Relaxed surfaces of Sn3Zr2N4Hf4 (P3m1)

Miller indices refer to the conventional cell with roughly a = 3.2 Å, c = 23.0 Å. A slab's termination, or an adsorbate's site, needn't be the most stable one. Unless it was free, the lattice is the bulk crystal's, which may come from another functional.

A (0001) slab (4 Hf, 4 N, 3 Sn and 2 Zr atoms), relaxed in RPBE with the first 6 atoms held:
13
Lattice="3.2531 0 0 -1.6265 2.8172 0 0 0 35.4916" pbc="T T F"
Sn 0 1.878 6.041
Zr 0 0 8.681
Sn 0 1.878 11.146
Zr 0 0 13.636
N 0 1.878 15.04
Hf 1.627 0.939 16.288
N 0 0 17.568
Hf 0 1.878 18.971
N 0 0 20.374
Hf 1.627 0.939 21.661
N 0 1.878 22.927
Hf 0 0 24.267
Sn 0 1.878 26.895

A (0001) slab with H added as an adsorbate (1 H, 16 Hf, 16 N, 12 Sn and 8 Zr atoms), relaxed in RPBE with the first 28 atoms held:
53
Lattice="6.5061 0 0 -3.2531 5.6345 0 0 0 35.4916" pbc="T T F"
Sn 0 1.878 6.1
Sn 3.253 1.878 6.1
Sn -1.627 4.695 6.1
Sn 1.627 4.695 6.1
Hf 0 0 8.726
Hf 3.253 0 8.726
Hf -1.627 2.817 8.726
Hf 1.627 2.817 8.726
N 0 1.878 10.067
N 3.253 1.878 10.067
N -1.627 4.695 10.067
N 1.627 4.695 10.067
Hf 1.627 0.939 11.335
Hf 4.88 0.939 11.335
Hf 0 3.756 11.335
Hf 3.253 3.756 11.335
N 0 0 12.601
N 3.253 0 12.601
N -1.627 2.817 12.601
N 1.627 2.817 12.601
Hf 0 1.878 14.01
Hf 3.253 1.878 14.01
Hf -1.627 4.695 14.01
Hf 1.627 4.695 14.01
N 0 0 15.423
N 3.253 0 15.423
N -1.627 2.817 15.423
N 1.627 2.817 15.423
Hf 1.627 0.939 16.696
Hf 4.88 0.939 16.694
Hf 0 3.757 16.696
Hf 3.253 3.757 16.694
N 0.001 1.879 17.955
N 3.254 1.879 17.955
N -1.626 4.696 17.954
N 1.628 4.696 17.955
Zr 0.002 0.001 19.348
Zr 3.254 0.001 19.348
Zr -1.625 2.818 19.348
Zr 1.628 2.818 19.348
Sn 3.258 1.883 21.845
Sn -1.623 4.697 21.844
Sn 1.633 4.697 21.845
Sn 0.004 1.88 21.859
Zr 3.26 0.004 24.307
Zr 1.652 2.832 24.334
Zr 4.87 2.833 24.334
Zr 3.261 5.618 24.334
Sn 0.005 1.881 26.762
Sn 3.263 1.906 26.928
Sn -1.641 4.687 26.934
Sn 1.656 4.69 26.928
H 0.012 1.885 28.494

A (0001) slab with H added as an adsorbate (1 H, 16 Hf, 16 N, 12 Sn and 8 Zr atoms), relaxed in RPBE with the first 28 atoms held:
53
Lattice="6.5061 0 0 -3.2531 5.6345 0 0 0 35.4916" pbc="T T F"
Sn 0 1.878 6.1
Sn 3.253 1.878 6.1
Sn -1.627 4.695 6.1
Sn 1.627 4.695 6.1
Hf 0 0 8.726
Hf 3.253 0 8.726
Hf -1.627 2.817 8.726
Hf 1.627 2.817 8.726
N 0 1.878 10.067
N 3.253 1.878 10.067
N -1.627 4.695 10.067
N 1.627 4.695 10.067
Hf 1.627 0.939 11.335
Hf 4.88 0.939 11.335
Hf 0 3.756 11.335
Hf 3.253 3.756 11.335
N 0 0 12.601
N 3.253 0 12.601
N -1.627 2.817 12.601
N 1.627 2.817 12.601
Hf 0 1.878 14.01
Hf 3.253 1.878 14.01
Hf -1.627 4.695 14.01
Hf 1.627 4.695 14.01
N 0 0 15.423
N 3.253 0 15.423
N -1.627 2.817 15.423
N 1.627 2.817 15.423
Hf 1.627 0.939 16.693
Hf 4.88 0.939 16.693
Hf 0 3.757 16.693
Hf 3.253 3.757 16.693
N 0.001 1.878 17.954
N 3.252 1.878 17.954
N -1.627 4.696 17.954
N 1.627 4.695 17.957
Zr -1.627 2.817 19.344
Zr 0 0 19.351
Zr 3.253 0 19.351
Zr 1.627 2.817 19.351
Sn -0.01 1.884 21.846
Sn 3.263 1.884 21.846
Sn -1.627 4.684 21.846
Sn 1.627 4.695 21.849
Zr -1.627 2.817 24.342
Zr 1.627 2.821 24.322
Zr 0.004 5.632 24.322
Zr 3.25 5.632 24.322
H 1.627 0.939 24.965
Sn 1.627 4.695 26.835
Sn -0.028 1.895 27.037
Sn 3.281 1.895 27.037
Sn -1.627 4.663 27.037

A (0001) slab (16 Hf, 16 N, 12 Sn and 8 Zr atoms), relaxed in RPBE with the first 28 atoms held:
52
Lattice="6.5061 0 0 -3.2531 5.6345 0 0 0 35.4916" pbc="T T F"
Sn 0 1.878 6.1
Sn 3.253 1.878 6.1
Sn -1.627 4.695 6.1
Sn 1.627 4.695 6.1
Hf 0 0 8.726
Hf 3.253 0 8.726
Hf -1.627 2.817 8.726
Hf 1.627 2.817 8.726
N 0 1.878 10.067
N 3.253 1.878 10.067
N -1.627 4.695 10.067
N 1.627 4.695 10.067
Hf 1.627 0.939 11.335
Hf 4.88 0.939 11.335
Hf 0 3.756 11.335
Hf 3.253 3.756 11.335
N 0 0 12.601
N 3.253 0 12.601
N -1.627 2.817 12.601
N 1.627 2.817 12.601
Hf 0 1.878 14.01
Hf 3.253 1.878 14.01
Hf -1.627 4.695 14.01
Hf 1.627 4.695 14.01
N 0 0 15.423
N 3.253 0 15.423
N -1.627 2.817 15.423
N 1.627 2.817 15.423
Hf 1.627 0.939 16.695
Hf 4.88 0.939 16.695
Hf 0 3.756 16.695
Hf 3.253 3.756 16.697
N 0 1.878 17.956
N 3.253 1.877 17.955
N -1.625 4.696 17.955
N 1.626 4.696 17.955
Zr 0 0 19.349
Zr 3.253 0 19.348
Zr -1.627 2.817 19.349
Zr 1.627 2.817 19.349
Sn 0 1.878 21.849
Sn 3.253 1.879 21.849
Sn -1.627 4.695 21.848
Sn 1.628 4.695 21.849
Zr 0 -0.001 24.325
Zr 3.253 0 24.327
Zr -1.627 2.818 24.325
Zr 1.627 2.818 24.326
Sn 0 1.878 26.926
Sn 3.254 1.88 26.952
Sn -1.628 4.695 26.953
Sn 1.628 4.695 26.952
